Relaxed crystal structures

NiCo2Se4 (C2/m), relaxed in r2SCAN:
{"group": "C2/m", "cell": {"a": 12.308, "b": 3.555, "c": 6.126, "beta": 119.36}, "sites": [["Ni", "2a", 0, 0, 0], ["Co", "4i", 0.2584, 0, 0.2726], ["Se", "4i", 0.1308, 0, 0.4615], ["Se", "4i", 0.364, 0, 0.0274]]}

NiV2Se4 (C2/m), relaxed in r2SCAN:
{"group": "C2/m", "cell": {"a": 13.004, "b": 3.636, "c": 6.202, "beta": 116.37}, "sites": [["Ni", "2a", 0, 0, 0], ["V", "4i", 0.2585, 0, 0.2992], ["Se", "4i", 0.112, 0, 0.4474], ["Se", "4i", 0.3647, 0, 0.0211]]}

KNiCoSe2 (C222), relaxed in r2SCAN:
{"group": "C222", "cell": {"a": 5.353, "b": 13.818, "c": 5.629}, "sites": [["K", "2a", 0, 0, 0], ["K", "2c", 0.5, 0, 0.5], ["Ni", "4k", 0.25, 0.25, 0.2376], ["Co", "4k", 0.25, 0.25, 0.7698], ["Se", "4g", 0, 0.3586, 0], ["Se", "4h", 0, 0.1511, 0.5]]}

KNiCoSe3 (C2221), relaxed in r2SCAN:
{"group": "C222_1", "cell": {"a": 9.293, "b": 11.326, "c": 5.471}, "sites": [["K", "4b", 0, 0.6616, 0.25], ["Co", "4a", 0.848, 0, 0], ["Ni", "4a", 0.1421, 0, 0], ["Se", "4b", 0, 0.1175, 0.25], ["Se", "8c", 0.7199, 0.8796, 0.253]]}

KNiVSe3 (Cmcm), relaxed in r2SCAN:
{"group": "Cmcm", "cell": {"a": 3.707, "b": 15.135, "c": 9.535}, "sites": [["K", "4c", 0, 0.7523, 0.25], ["V", "4a", 0, 0, 0], ["Ni", "4c", 0, 0.4756, 0.25], ["Se", "4c", 0, 0.0711, 0.25], ["Se", "8f", 0, 0.386, 0.0544]]}

NiCo2FeSe4 (I-4), relaxed in r2SCAN:
{"group": "I-4", "cell": {"a": 5.44, "c": 11.183}, "sites": [["Co", "2a", 0, 0, 0], ["Co", "2c", 0, 0.5, 0.25], ["Fe", "2d", 0, 0.5, 0.75], ["Ni", "2b", 0, 0, 0.5], ["Se", "8g", 0.2521, 0.2538, 0.1236]]}

NiCo2FeSe4 (I-42m), relaxed in r2SCAN:
{"group": "I-42m", "cell": {"a": 5.449, "c": 11.067}, "sites": [["Fe", "2a", 0, 0, 0], ["Ni", "2b", 0, 0, 0.5], ["Co", "4d", 0, 0.5, 0.25], ["Se", "8i", 0.2523, 0.2523, 0.1239]]}

NiCoVSe4 (Imma), relaxed in r2SCAN:
{"group": "Imma", "cell": {"a": 7.15, "b": 7.366, "c": 10.309}, "sites": [["Co", "4e", 0, 0.25, 0.1233], ["Ni", "4b", 0, 0, 0.5], ["V", "4d", 0.25, 0.25, 0.75], ["Se", "8h", 0, 0.9912, 0.2599], ["Se", "8i", 0.2687, 0.25, 0.9968]]}

Ni3Fe3Se8 (R-3m), relaxed in r2SCAN:
{"group": "R-3m", "cell": {"a": 7.268, "c": 17.718}, "sites": [["Fe", "6c", 0, 0, 0.1264], ["Fe", "3b", 0, 0, 0.5], ["Ni", "9e", 0.5, 0, 0], ["Se", "6c", 0, 0, 0.2598], ["Se", "18h", 0.1748, 0.8252, 0.0792]]}

Ni3Fe3Se5S3 (R3m), relaxed in r2SCAN:
{"group": "R3m", "cell": {"a": 7.123, "c": 17.318}, "sites": [["Fe", "3a", 0, 0, 0.12], ["Fe", "3a", 0, 0, 0.8793], ["Fe", "3a", 0, 0, 0.4856], ["Ni", "9b", 0.4973, 0.5027, 0.0045], ["Se", "3a", 0, 0, 0.2582], ["Se", "3a", 0, 0, 0.7445], ["S", "9b", 0.1734, 0.8266, 0.0794], ["Se", "9b", 0.8217, 0.1783, 0.9217]]}

Ni3Fe3Se5S3 (Cm), relaxed in r2SCAN:
{"group": "Cm", "cell": {"a": 12.358, "b": 7.118, "c": 7.094, "beta": 125.55}, "sites": [["Fe", "2a", 0.119, 0, 0.368], ["Fe", "2a", 0.8771, 0, 0.6013], ["Fe", "2a", 0.501, 0, 0.4607], ["Ni", "2a", 0.5114, 0, 0.01], ["Ni", "4b", 0.26, 0.2544, 0.0063], ["Se", "2a", 0.2656, 0, 0.7769], ["S", "2a", 0.7458, 0, 0.2143], ["Se", "2a", 0.2559, 0, 0.2376], ["S", "4b", 0.9964, 0.2604, 0.2315], ["Se", "2a", 0.7516, 0, 0.7543], ["Se", "4b", 0.0148, 0.2656, 0.7555]]}

NiCo3FeSe5 (C2), relaxed in r2SCAN:
{"group": "C2", "cell": {"a": 5.444, "b": 27.739, "c": 5.531, "beta": 88.97}, "sites": [["Co", "2a", 0, 0, 0], ["Ni", "2b", 0, 0.5045, 0.5], ["Co", "2b", 0, 0.1006, 0.5], ["Fe", "2a", 0, 0.6026, 0], ["Co", "2b", 0, 0.7003, 0.5], ["Ni", "2a", 0, 0.2038, 0], ["Co", "2a", 0, 0.8009, 0], ["Fe", "2b", 0, 0.3013, 0.5], ["Co", "2a", 0, 0.4032, 0], ["Co", "2b", 0, 0.903, 0.5], ["Se", "4c", 0.2506, 0.0509, 0.2436], ["Se", "4c", 0.2399, 0.152, 0.7517], ["Se", "4c", 0.2507, 0.2505, 0.2532], ["Se", "4c", 0.2518, 0.3517, 0.7538], ["Se", "4c", 0.2414, 0.452, 0.2562]]}

Ni3Fe3Se5S3 (Pm), relaxed in r2SCAN:
{"group": "Pm", "cell": {"a": 12.899, "b": 3.552, "c": 6.108, "beta": 119.49}, "sites": [["Fe", "1a", 0, 0, 0], ["Fe", "1b", 0.5006, 0.5, -0.0042], ["Fe", "1a", 0.2625, 0, 0.3025], ["Ni", "1a", 0.7331, 0, 0.6838], ["Ni", "1b", 0.7547, 0.5, 0.2466], ["Ni", "1b", 0.2366, 0.5, 0.6939], ["S", "1a", 0.1207, 0, 0.4327], ["Se", "1a", 0.8715, 0, 0.5232], ["S", "1b", 0.6321, 0.5, 0.4205], ["S", "1b", 0.3802, 0.5, 0.5504], ["Se", "1a", 0.3626, 0, 0.0164], ["Se", "1a", 0.6316, 0, 0.9401], ["Se", "1b", 0.8583, 0.5, 0.0018], ["Se", "1b", 0.1297, 0.5, 0.9473]]}
